Relaxed surfaces of MnIn3Ti4 (P4/mmm)

Miller indices refer to the conventional cell with roughly a = 5.9 Å, c = 4.2 Å. A slab's termination, or an adsorbate's site, needn't be the most stable one. Unless it was free, the lattice is the bulk crystal's, which may come from another functional.

A (110) slab (9 In, 3 Mn and 12 Ti atoms, net moment 2.6 μB), relaxed in r2SCAN with the first 8 atoms held:
24
Lattice="4.2928 0 0 0 8.3148 0 0 0 25.1893" pbc="T T F"
Mn 0 0 11.507
Ti 2.146 1.983 11.507
In 0 4.157 11.507
Ti 2.146 6.332 11.507
Ti 2.146 0 13.49
In 0 2.079 13.586
In 0 6.236 13.586
Ti 2.146 4.157 13.682
In 0 0 7.129
Ti 2.146 2.065 7.486
Mn 0 4.157 7.458
Ti 2.146 6.25 7.486
Ti 2.146 4.157 9.312
In 0 2.012 9.443
In 0 6.303 9.443
Ti 2.146 0 9.487
Mn 0 4.157 15.647
In 0 0 15.697
Ti 2.146 2.144 15.661
Ti 2.146 6.17 15.661
Ti 2.146 4.157 17.457
Ti 2.146 0 17.669
In 0 2.135 17.812
In 0 6.18 17.812

A (110) slab (18 In, 6 Mn and 24 Ti atoms, net moment 5.3 μB), relaxed in r2SCAN with the first 22 atoms held:
48
Lattice="4.2928 0 0 0 16.6296 0 0 0 27.1722" pbc="T T F"
Ti 2.146 4.157 11.507
Ti 2.146 12.472 11.507
In 0 2.079 11.603
In 0 6.236 11.603
In 0 10.394 11.603
In 0 14.551 11.603
Ti 2.146 0 11.699
Ti 2.146 8.315 11.699
Mn 0 0 13.682
Ti 2.146 1.983 13.682
In 0 4.157 13.682
Ti 2.146 6.332 13.682
Mn 0 8.315 13.682
Ti 2.146 10.298 13.682
In 0 12.472 13.682
Ti 2.146 14.647 13.682
Ti 2.146 0 15.665
Ti 2.146 8.315 15.665
In 0 2.079 15.761
In 0 6.236 15.761
In 0 10.394 15.761
In 0 14.551 15.761
In 0 2.089 7.383
In 0 14.539 7.383
Ti 2.146 0 7.53
In 0 5.976 7.493
In 0 10.654 7.495
Ti 2.146 4.033 7.779
Ti 2.146 12.596 7.781
In 0 8.314 9.378
In 0 0 9.513
Ti 2.146 6.173 9.519
Ti 2.146 10.462 9.519
Ti 2.146 2.09 9.567
Mn 0 4.087 9.607
Mn 0 12.543 9.608
Ti 2.146 14.535 9.565
Ti 2.146 4.154 15.931
Ti 2.146 12.474 15.898
Ti 2.146 2.096 17.709
Ti 2.146 6.213 17.71
Ti 2.146 10.366 17.704
Ti 2.146 14.582 17.704
Mn 0 4.157 17.818
Mn 0 12.473 17.775
In 0 0.007 18.017
In 0 8.307 18.014
Ti 2.146 4.156 19.405

A (100) slab (6 In, 2 Mn and 8 Ti atoms, net moment 2.8 μB), relaxed in r2SCAN with the first 6 atoms held:
16
Lattice="4.2928 0 0 0 5.8795 0 0 0 24.9213" pbc="T T F"
In 0 0 11.692
In 0 2.94 11.692
Ti 2.146 1.402 13.229
Ti 2.146 4.477 13.229
Mn 0 0 14.632
In 0 2.94 14.632
Ti 2.146 1.303 7.552
Ti 2.146 4.577 7.552
In 0 2.94 8.592
Mn 0 0 8.782
Ti 2.146 1.407 10.178
Ti 2.146 4.473 10.178
Ti 2.146 1.416 16.039
Ti 2.146 4.464 16.039
In 0 0 17.499
In 0 2.94 17.602

A (210) slab (12 In, 4 Mn and 16 Ti atoms, net moment 5.4 μB), relaxed in r2SCAN with the first 12 atoms held:
32
Lattice="4.2928 0 0 0 13.1469 0 0 0 25.0963" pbc="T T F"
Ti 2.146 9.89 11.112
Ti 2.146 3.378 11.233
Mn 0 5.259 11.86
In 0 11.832 11.86
Ti 2.146 7.14 12.488
Ti 2.146 0.627 12.609
In 0 2.629 13.175
In 0 9.203 13.175
Ti 2.146 4.632 13.742
Ti 2.146 11.266 13.863
Mn 0 0 14.49
In 0 6.573 14.49
Ti 2.146 11.173 7.708
In 0 6.692 7.853
In 0 13.129 7.874
Ti 2.146 1.9 8.66
Ti 2.146 8.62 8.707
In 0 3.971 9.166
Mn 0 10.508 9.276
Ti 2.146 12.476 9.934
Ti 2.146 5.834 9.955
In 0 1.332 10.543
In 0 7.864 10.56
Ti 2.146 1.959 15.147
Ti 2.146 8.527 15.171
In 0 10.616 15.942
In 0 3.974 15.989
Ti 2.146 12.555 16.211
Ti 2.146 6.04 16.344
Mn 0 7.908 16.979
In 0 1.196 17.064
Ti 2.146 9.563 17.571

A (310) slab (18 In, 6 Mn and 24 Ti atoms, net moment 7.3 μB), relaxed in r2SCAN with the first 20 atoms held:
48
Lattice="4.2928 0 0 0 18.5925 0 0 0 26.6994" pbc="T T F"
In 0 8.367 11.068
Ti 2.146 13.1 11.111
In 0 17.663 11.068
Ti 2.146 0.972 11.912
In 0 5.578 11.998
Mn 0 14.874 11.998
Ti 2.146 10.183 12.084
In 0 2.789 12.928
In 0 12.085 12.928
Ti 2.146 16.648 12.885
Ti 2.146 7.523 12.971
Ti 2.146 13.987 13.772
In 0 0 13.857
Ti 2.146 4.605 13.943
Mn 0 9.296 13.857
Ti 2.146 11.07 14.744
Ti 2.146 1.945 14.83
In 0 6.507 14.787
In 0 15.804 14.787
Ti 2.146 8.409 15.631
In 0 1.039 7.472
Ti 2.146 6.208 7.605
In 0 16.766 8.253
Ti 2.146 2.776 8.477
Mn 0 7.469 8.465
In 0 4.659 8.986
Ti 2.146 0.125 9.248
Ti 2.146 9.046 9.208
In 0 14.013 9.272
In 0 11.147 9.969
Mn 0 1.914 10.183
Ti 2.146 6.5 10.166
Ti 2.146 15.797 10.205
Ti 2.146 3.616 11.024
Mn 0 3.718 15.699
In 0 13.017 15.732
Ti 2.146 17.648 15.724
Ti 2.146 5.498 16.523
In 0 10.166 16.684
Ti 2.146 14.968 16.67
In 0 0.962 16.843
Ti 2.146 2.9 17.261
Ti 2.146 12.145 17.485
In 0 7.289 17.634
Mn 0 16.657 17.559
Ti 2.146 18.181 18.306
In 0 13.874 18.588
Ti 2.146 15.695 19.137

A (201) slab (18 In, 6 Mn and 24 Ti atoms, net moment 8.8 μB), relaxed in r2SCAN:
48
Lattice="5.8795 0 0 0 10.4057 0 0 0 26.9393" pbc="T T F"
In 2.94 3.52 7.151
In 2.94 8.735 7.165
In 0 8.692 7.293
Mn 0 3.525 7.441
Ti 1.418 0.904 7.523
Ti 4.461 0.904 7.523
Ti 1.4 6.078 7.562
Ti 4.48 6.078 7.562
In 2.94 1.948 9.81
Ti 1.415 4.529 9.758
Ti 4.464 4.529 9.758
Mn 0 7.09 9.79
In 2.94 7.138 9.806
In 0 1.884 9.895
Ti 1.389 9.659 9.867
Ti 4.49 9.659 9.867
In 2.94 0.213 12.235
In 0 5.423 12.241
Ti 1.403 8.056 12.213
Ti 4.476 8.056 12.213
Mn 0 0.203 12.267
Ti 1.409 2.786 12.345
Ti 4.47 2.786 12.345
In 2.94 5.423 12.253
Ti 1.409 1.195 14.594
Ti 4.47 1.195 14.594
Mn 0 3.778 14.672
In 2.94 3.768 14.704
Ti 1.403 6.332 14.726
Ti 4.476 6.332 14.726
In 0 8.964 14.698
In 2.94 8.964 14.687
In 0 2.098 17.044
In 2.94 2.033 17.13
Ti 1.389 4.728 17.073
Ti 4.49 4.728 17.073
In 2.94 7.249 17.134
Mn 0 7.297 17.149
Ti 1.415 9.858 17.181
Ti 4.464 9.858 17.181
Ti 1.418 3.077 19.416
Ti 4.461 3.077 19.416
Ti 1.4 8.309 19.377
Ti 4.48 8.309 19.377
Mn 0 0.456 19.499
In 0 5.695 19.647
In 2.94 0.461 19.789
In 2.94 5.652 19.774
